Relaxed structures: amorphous In66Si26Ga8 oxide

A learned potential made each cell by melting and quenching, and DFT then relaxed it at 0 K.

A cell of the glass, with its volume free (Ga3In25O62Si10), relaxed in r2SCAN+rVV10:
100
Lattice="10.8493 0 0 0 10.8493 0 0 0 10.8493" pbc="T T T"
In 6.83 8.861 0.11
Ga 4.191 10.653 0.119
O 2.728 9.608 0.422
O 10.591 9.818 0.565
In 8.781 5.512 0.828
O 6.916 6.782 0.904
In 3.061 7.64 0.974
In 0.801 3.272 1.115
O 8.012 10.201 1.228
In 3.85 2.657 1.408
O 5.154 8.464 1.533
O 4.916 0.596 1.636
O 2.559 4.28 1.75
O 9.866 7.214 1.707
In 6.956 1.305 1.883
O 1.933 1.726 2.199
O 8.82 2.125 2.232
O 5.769 3.007 2.231
Si 5.967 7.228 2.257
In 9.767 9.442 2.503
O 5.021 5.91 2.559
O 10.518 4.146 2.66
O 8.056 4.645 2.759
O 2.212 7.014 2.797
Si 9.116 3.441 3.113
O 10.756 0.276 3.225
Si 1.4 0.796 3.442
In 0.059 6.299 3.352
O 6.964 7.567 3.433
In 4.66 10.526 3.485
In 3.05 5.217 3.603
O 2.497 10.43 3.621
In 6.196 4.461 3.7
O 6.739 0.174 3.767
O 0.298 8.416 3.975
O 4.474 8.635 4.13
O 4.27 3.7 4.394
In 2.44 8.394 4.404
O 8.707 9.444 4.468
O 1.262 5.038 4.621
O 9.233 3.177 4.739
O 1.506 1.656 4.89
O 9.513 6.187 4.884
O 4.386 1.047 5.032
Si 7.5 10.4 5.068
In 5.888 7.588 5.233
O 3.418 6.546 5.398
Ga 10.22 9.047 5.434
Si 4.595 2.57 5.526
In 0.448 3.417 5.491
O 6.359 5.589 5.466
O 6.197 2.942 5.895
O 6.532 9.442 5.992
O 8.087 0.557 6.141
O 2.375 9.264 6.318
In 2.702 0.505 6.404
Si 9.837 6.263 6.434
O 10.786 10.45 6.38
In 8.273 2.471 6.491
O 3.528 2.703 6.747
O 10.731 7.671 6.657
Si 3.653 6.606 7.007
O 10.418 2.204 7.065
O 10.474 4.903 7.081
O 8.457 6.703 7.209
O 4.863 7.711 7.193
In 6.031 4.676 7.28
Si 10.673 0.623 7.604
Ga 1.36 8.438 7.593
O 4.104 5.21 7.721
O 4.186 0.327 7.889
O 2.318 6.894 7.904
In 5.528 9.614 7.895
O 1.379 0.758 8.148
O 8.455 3.219 8.492
O 9.557 0.297 8.696
O 5.962 3.009 8.691
Si 7.895 6.999 8.691
In 3.747 2.433 8.81
O 6.714 5.889 8.849
In 10.603 3.584 8.878
O 7.283 8.494 8.896
O 1.82 3.643 9.031
O 0.77 9.09 9.136
Si 7.291 2.954 9.646
In 2.655 5.424 9.601
O 9.036 6.826 9.852
O 5.541 10.067 9.95
In 1.373 0.027 10.227
O 4.167 3.847 10.438
O 4.174 6.71 10.352
O 3.188 1.308 10.499
O 7.44 1.58 10.507
O 0.133 1.76 10.607
In 5.621 5.319 10.646
In 10.742 7.857 10.588
In 9.269 0.548 10.723
O 7.345 4.147 10.766
O 10.321 4.431 10.76
O 1.478 6.625 10.846

A cell of the glass, with its volume free (Ga3In25O62Si10), relaxed in r2SCAN+rVV10:
100
Lattice="10.9258 0 0 0 10.9258 0 0 0 10.9258" pbc="T T T"
O 1.729 5.878 0.041
In 1.196 0.893 0.34
O 9.34 4.012 0.732
In 4.708 1.167 0.772
O 0.781 2.871 0.844
O 4.271 5.393 0.823
O 6.234 7.38 0.868
In 2.471 4.239 1.223
O 10.875 10.201 1.154
In 8.055 5.669 1.411
In 7.561 2.11 1.465
In 6.908 9.292 1.502
O 2.893 0.458 1.626
Si 10.328 3.128 1.688
Si 5.124 6.462 1.689
O 6.426 0.341 1.753
O 9.632 1.65 1.844
O 5.554 2.861 1.767
O 9.73 6.612 2.082
O 6.179 5.584 2.654
O 4.191 7.272 2.774
O 2.721 2.788 2.857
O 8.667 9.507 2.9
O 1.864 5.35 3.036
In 10.143 10.883 3.031
Si 2.599 1.181 3.057
O 7.925 3.411 3.147
O 10.682 3.778 3.142
O 6.763 8.224 3.537
O 1.103 0.848 3.556
In 5.928 3.612 3.696
In 10.559 6.153 3.807
Ga 2.834 6.646 3.905
O 3.653 0.73 4.207
Si 8.171 8.703 4.237
O 1.287 7.56 4.399
In 1.775 3.779 4.49
In 5.77 6.794 4.631
O 9.343 1.058 4.752
In 9.287 3.208 4.763
O 8.997 7.438 4.828
O 10.874 9.724 4.79
O 5.921 1.713 5.055
O 3.841 3.238 5.23
O 6.45 4.921 5.285
O 3.928 6.153 5.277
Si 4.331 1.695 5.372
O 9.986 5.064 5.529
O 7.858 9.667 5.529
In 0.385 0.653 5.639
Si 0.875 8.636 5.565
O 0.452 2.685 5.709
In 7.609 0.779 6.067
O 1.713 5.12 6.108
O 5.497 8.3 6.089
O 2.129 9.509 6.221
O 8.037 2.799 6.45
In 4.21 9.784 6.63
O 3.845 0.944 6.736
Ga 6.818 4.097 6.889
In 9.491 6.566 6.909
O 0.155 8.026 6.867
In 3.592 4.824 7.002
Ga 6.957 8.882 7.093
In 0.541 3.979 7.439
O 6.225 10.567 7.486
O 0.249 0.242 7.647
O 5.274 3.822 7.847
O 8.217 7.864 7.866
O 8.581 0.465 8.027
O 2.408 3.289 7.996
O 7.862 5.165 7.972
Si 10.016 1.013 8.513
O 10.183 2.623 8.538
In 1.39 9.384 8.466
O 10.396 5.36 8.591
O 3.629 9.416 8.562
In 3.337 1.682 8.75
O 5.791 8.06 8.856
O 1.705 7.366 8.996
O 3.76 5.63 9.066
In 6.925 0.357 9.447
In 7.201 6.7 9.379
O 2.113 0.236 9.608
In 8.724 3.904 9.55
O 5.222 1.608 9.667
Si 4.642 8.832 9.708
O 10.654 8.872 9.83
Si 2.812 6.622 9.936
O 10.241 0.515 10.056
In 5.021 4.022 10.053
In 10.835 6.733 10.154
O 7.805 2.091 10.306
O 6.881 4.853 10.518
O 8.844 6.609 10.574
O 3.719 7.827 10.618
O 5.388 9.974 10.611
O 3.378 2.863 10.811
Si 9.905 9.964 10.762
O 8.291 9.861 10.851

A cell of the glass, with its volume free (Ga3In25O62Si10), relaxed in r2SCAN+rVV10:
100
Lattice="10.8348 0 0 0 10.8348 0 0 0 10.8348" pbc="T T T"
In 7.398 7.105 0.094
O 2.21 7.226 0.125
Si 2.563 0.214 0.189
O 5.414 6.423 0.232
In 0.191 7.777 0.207
O 2.858 4.351 0.521
In 9.935 0.136 0.564
O 3.624 1.301 0.697
In 9.576 4.689 0.958
O 7.446 8.806 1.145
Si 6.148 9.752 1.186
O 5.461 3.497 1.331
O 2.257 9.908 1.308
In 6.986 2.199 1.725
O 10.503 9.023 1.688
O 7.814 5.737 1.779
In 3.179 8.05 1.842
O 8.964 3.022 1.925
O 6.484 0.206 2.148
In 5.195 5.326 2.115
O 0.242 5.801 2.081
O 4.943 9.086 2.141
In 2.033 4.697 2.435
O 10.108 0.677 2.542
O 3.422 6.176 2.741
In 0.856 10.294 3.117
Si 7.701 6.407 3.263
O 6.141 6.791 3.42
O 8.604 7.719 3.441
In 10.702 7.432 3.506
O 1.792 8.272 3.477
O 1.858 3.109 3.71
In 5.066 10.339 3.846
In 9.362 2.106 3.852
O 7.226 2.481 3.857
O 2.797 10.771 4.022
O 4.801 1.69 4.054
O 5.199 4.347 4.128
Ga 2.96 1.749 4.295
O 8.098 5.311 4.393
Si 5.816 2.927 4.521
O 10.478 9.288 4.649
In 8.454 9.305 4.848
O 9.998 3.705 5.042
O 4.441 8.622 5.041
O 0.432 1.167 5.089
O 6.761 10.409 5.053
O 10.494 6.277 5.222
Si 9.365 5.17 5.412
In 5.442 6.879 5.374
In 2.42 8.84 5.375
O 8.865 1.039 5.772
In 1.078 3.323 5.841
O 2.961 2.208 6.128
O 2.55 4.909 6.143
O 7.384 7.729 6.108
O 5.945 2.818 6.183
Si 10.37 0.863 6.441
In 6.898 0.762 6.793
O 2.077 7.32 6.785
O 8.697 5.163 6.93
O 5.415 5.553 6.924
O 2.079 10.005 7.003
In 4.003 3.803 7.175
O 0.537 4.684 7.44
Si 1.787 5.821 7.387
O 10.114 10.377 7.353
O 0.249 1.952 7.455
In 7 4.16 7.607
In 3 0.809 7.737
Si 7.59 8.063 7.687
O 5.048 0.455 7.773
O 7.821 2.208 8.041
O 9.207 8.092 8.029
O 6.983 9.549 7.959
O 4.339 8.199 8.515
O 2.998 5.431 8.588
In 2.258 8.557 8.581
In 9.872 5.539 8.691
Si 9.867 9.479 8.666
O 0.917 6.604 8.835
O 7.03 6.957 8.765
Ga 5.28 9.784 8.844
O 2.81 2.593 8.855
O 5.294 3.985 8.916
In 4.961 6.255 9.022
O 0.429 9.131 9.423
In 0.721 2.497 9.455
Si 8.183 2.479 9.618
O 8.336 4.158 9.593
O 2.992 10.402 9.564
O 8.957 10.045 9.855
O 9.616 1.906 10.11
Ga 1.943 5.482 10.198
O 0.319 4.396 10.282
O 6.992 1.914 10.517
In 4.316 2.934 10.524
O 9.411 6.53 10.542
O 5.558 10.034 10.58
O 1.069 0.914 10.806

A cell of the glass, with its volume free (Ga3In25O62Si10), relaxed in r2SCAN+rVV10:
100
Lattice="10.9797 0 0 0 10.9797 0 0 0 10.9797" pbc="T T T"
In 8.76 2.478 0.148
Si 7.648 5.558 0.115
O 3.862 6.906 0.2
O 0.62 7.782 0.199
Ga 1.986 6.554 0.256
O 8.901 8.879 0.449
In 3.159 1.235 0.653
O 1.379 2.562 0.771
O 5.253 0.187 0.985
O 8.23 4.345 1.05
In 4.947 9.026 1.099
O 7.451 6.784 1.171
O 2.661 10.151 1.228
In 4.374 5.065 1.271
O 5.709 3.335 1.533
Si 8.064 8.21 1.619
O 2.237 5.407 1.811
O 9.755 2.47 2.083
In 0.564 3.838 2.092
O 6.881 9.075 2.28
O 10.652 5.762 2.473
In 5.672 1.56 2.571
O 3.52 1.867 2.584
O 10.435 10.947 2.681
O 7.867 0.75 2.81
In 7.012 4.473 2.843
O 5.488 5.822 2.84
O 4.164 8.395 2.828
Si 9.429 1.174 3.041
O 9.034 7.823 2.965
O 1.353 8.288 2.999
Ga 2.735 9.515 3.01
Si 9.638 6.348 3.591
In 10.646 9.184 3.593
In 1.592 6.297 3.665
O 8.534 5.3 4.072
In 7.014 10.198 4.11
O 0.924 4.116 4.15
O 6.901 3.049 4.322
In 5.072 7.153 4.338
O 5.51 0.66 4.469
O 2.832 10.502 4.527
In 3.039 1.622 4.572
O 9.697 1.613 4.631
O 10.575 7.032 4.771
O 3.169 6.561 4.859
O 3.976 3.443 5.091
O 5.83 8.857 5.128
In 8.53 3.287 5.531
O 10.865 9.902 5.53
O 1.21 2.011 5.702
Si 0.797 3.648 5.725
Ga 10.796 0.722 5.93
O 5.636 5.672 5.892
O 8.156 10.339 5.856
In 5.614 2.459 5.969
In 4.451 10.11 6.084
In 3.564 5.128 6.295
O 10.301 3.731 6.441
O 4.009 1.208 6.513
O 1.604 4.683 6.602
In 10.765 8.163 6.644
O 7.508 1.766 6.773
O 7.966 4.793 6.967
Si 7.503 0.15 7.104
O 1.661 7.695 7.05
Si 6.435 5.302 7.27
O 4.2 8.297 7.35
O 2.484 10.238 7.375
O 6.007 10.738 7.624
O 5.681 3.854 7.741
O 10.619 0.911 7.761
Si 2.67 8.671 7.795
O 9.922 6.995 8.022
In 2.961 1.11 8.242
In 9.643 4.965 8.219
O 6.445 6.498 8.312
O 3.576 5.505 8.407
O 8.344 10.744 8.489
O 2.149 3.082 8.652
Si 9.887 0.027 8.931
O 10.665 9.569 9.099
In 4.788 7.289 9.209
Si 2.695 4.493 9.333
O 2.705 8.513 9.418
O 9.886 3.477 9.61
O 4.423 1.417 9.714
In 5.595 3.259 9.828
In 6.055 0.024 9.85
In 0.572 2.328 9.862
O 1.832 0.589 9.957
O 1.434 5.263 10.006
O 8.767 5.954 10.021
In 9.853 7.75 9.981
O 7.09 1.847 10.162
O 5.708 8.975 10.191
O 9.977 0.849 10.333
O 3.705 3.96 10.538
O 6.165 5.165 10.594
In 1.401 9.627 10.591

A cell of the glass, with its volume free (Ga3In25O62Si10), relaxed in r2SCAN+rVV10:
100
Lattice="10.8557 0 0 0 10.8557 0 0 0 10.8557" pbc="T T T"
O 7.432 8.262 0.005
In 2.264 5.638 0.113
In 5.559 7.09 0.105
O 4.824 9.123 0.114
Ga 6.508 9.912 0.195
O 5.554 1.808 0.269
In 9.942 2.804 0.297
Si 7.279 1.892 0.536
O 2.076 3.636 0.472
Si 2.088 2.068 0.83
O 0.579 1.569 1.188
O 9.89 9.581 1.25
O 1.058 6.72 1.383
O 3.672 6.767 1.448
O 8.652 1.459 1.505
In 7.631 5.191 1.724
O 6.896 2.953 1.949
O 9.532 4.093 1.862
O 3.068 1.622 2.042
In 2.253 8.416 1.975
In 8.314 8.472 2.059
O 6.822 9.958 2.103
In 4.947 2.436 2.175
O 9.052 6.654 2.231
O 6.003 6.592 2.269
O 4.248 4.385 2.426
In 10.2 0.309 2.464
Si 4.545 6 2.632
In 10.789 5.651 2.737
O 1.149 10.145 2.971
O 3.796 9.522 3.077
In 8.48 2.875 3.435
O 0.99 4.009 3.42
In 2.822 0.341 3.83
O 7.591 4.764 3.799
In 5.748 9.567 3.867
O 5.101 1.247 3.985
O 9.891 1.476 4.044
O 1.656 7.709 3.958
In 2.913 4.08 4.12
O 3.951 6.167 4.128
O 7.388 8.013 4.204
O 9.559 9.262 4.324
Ga 0.516 9.06 4.424
O 2.381 2.072 4.764
O 10.408 6.125 4.85
In 0.411 2.673 5.062
In 8.233 6.086 5.197
O 7.078 2.479 5.282
O 4.644 3.541 5.333
Si 8.249 8.971 5.316
Si 5.462 2.105 5.36
In 3.198 7.641 5.412
O 9.407 3.538 5.51
O 7.17 10.19 5.477
O 4.606 9.107 5.669
O 1.293 10.154 5.686
O 1.826 4.781 5.9
Si 0.612 5.878 6.073
Si 8.066 3.283 6.375
O 1.308 7.309 6.533
O 8.458 7.823 6.5
O 5.159 1.287 6.691
O 7.511 4.776 6.803
O 0.556 1.576 6.908
O 9.719 10.426 6.922
Si 0.435 10.789 6.932
O 4.023 6.349 6.987
In 3.918 4.291 7.155
In 5.601 10.154 7.153
O 10.53 5.363 7.286
O 8.159 2.461 7.748
O 2.849 3.052 8.317
O 7.247 9.792 8.336
O 1.202 10.273 8.308
In 8.55 0.553 8.424
Si 4.309 7.037 8.435
O 5.433 3.647 8.457
In 1.126 8.101 8.46
O 3.299 8.345 8.497
O 5.879 7.349 8.672
In 1.111 2.172 8.808
In 8.139 7.926 8.765
O 4.453 10.831 8.82
Si 10.442 5.34 8.899
In 7.245 4.433 9.024
In 4.464 1.982 9.224
O 8.926 5.861 9.229
O 10.088 8.579 9.197
O 10.694 3.824 9.448
O 0.89 6.203 9.402
O 10.257 1.113 9.647
O 3.874 6.075 9.682
Ga 3.449 9.751 9.866
O 2.516 1.275 10.302
O 7.453 0.49 10.407
O 7.974 3.004 10.395
In 0.028 10.098 10.384
O 6.593 5.326 10.802
O 1.935 9.229 10.814

A cell of the glass, with its volume free (Ga3In25O60Si9), relaxed in r2SCAN+rVV10:
97
Lattice="10.7735 0 0 0 10.7735 0 0 0 10.7735" pbc="T T T"
O 5.872 6.022 0.284
O 2.274 7.966 0.257
O 8.61 3.774 0.35
O 5.897 0.393 0.539
O 5.617 3.092 0.534
In 6.706 9.345 0.459
O 1.131 0.392 0.563
O 3.222 1.969 0.703
O 3.284 5.442 0.799
In 9.916 0.403 1.021
In 1.242 5.258 1.067
O 10.51 8.677 1.097
O 7.615 7.631 1.527
Si 1.286 8.259 1.516
In 3.933 3.736 1.674
Si 6.252 6.712 1.73
O 4.95 7.771 1.679
Ga 2.527 0.525 1.801
O 8.2 10.344 1.777
Si 8.888 3.503 1.917
In 6.206 1.604 2.142
O 10.051 2.358 2.114
O 2.213 9.306 2.404
O 1.168 6.912 2.451
O 4.211 0.045 2.579
O 9.451 4.928 2.554
O 7.582 3.073 2.776
O 2.077 4.309 2.858
In 9.084 8.784 2.928
Ga 4.223 8.985 2.863
O 6.203 5.74 2.969
O 2.07 1.313 3.4
O 4.847 2.998 3.375
In 0.765 2.845 3.583
O 10.691 10.025 3.62
O 6.038 9.054 3.694
Si 9.492 5.531 4.094
O 6.187 0.942 4.153
O 9.412 7.136 4.179
O 3.597 7.804 4.226
In 2.078 6.063 4.269
In 6.413 4.231 4.356
In 3.969 1.338 4.474
O 0.173 4.925 4.636
In 1.706 9.339 4.598
O 8.286 10.028 4.572
Si 6.705 10.274 4.6
O 8.378 4.834 5.086
O 10.34 2.275 5.163
In 9.883 0.305 5.341
In 5.335 8.002 5.424
O 3.286 10.403 5.521
O 1.284 7.489 5.561
O 5.939 6.058 5.844
O 2.693 2.311 5.895
O 3.099 5.042 5.866
O 6.037 3.062 6.029
O 6.171 9.904 6.077
O 0.558 9.967 6.322
In 10.347 3.855 6.471
In 10.289 7.828 6.541
Si 2.734 3.67 6.754
O 8.223 8.049 6.825
In 7.773 6.045 7.165
In 2.179 0.271 7.254
O 8.841 0.506 7.316
O 9.874 5.704 7.296
In 4.403 5.937 7.406
Si 5.714 3.355 7.548
O 5.048 7.968 7.519
O 1.378 3.886 7.58
O 4.081 3.704 7.743
In 7.417 9.792 7.784
O 6.227 4.858 8.122
O 9.346 2.992 8.171
O 0.471 1.174 8.338
O 2.925 9.308 8.383
Si 9.621 1.368 8.499
O 10.62 8.34 8.555
Si 4.529 9.093 8.617
O 5.47 10.415 8.567
O 3.156 1.374 8.736
O 6.277 2.422 8.714
O 3.267 6.386 9.037
In 1.656 7.664 9.052
O 8.267 5.866 9.404
In 9.993 4.581 9.453
O 7.909 8.988 9.637
In 4.87 1.414 9.888
O 9.144 0.998 9.975
In 1.622 1.97 9.972
In 9.346 7.623 10.11
O 4.888 8.48 10.084
In 6.833 4.372 10.19
O 0.19 6.271 10.325
O 0.684 3.646 10.637
Ga 4.058 6.918 10.769
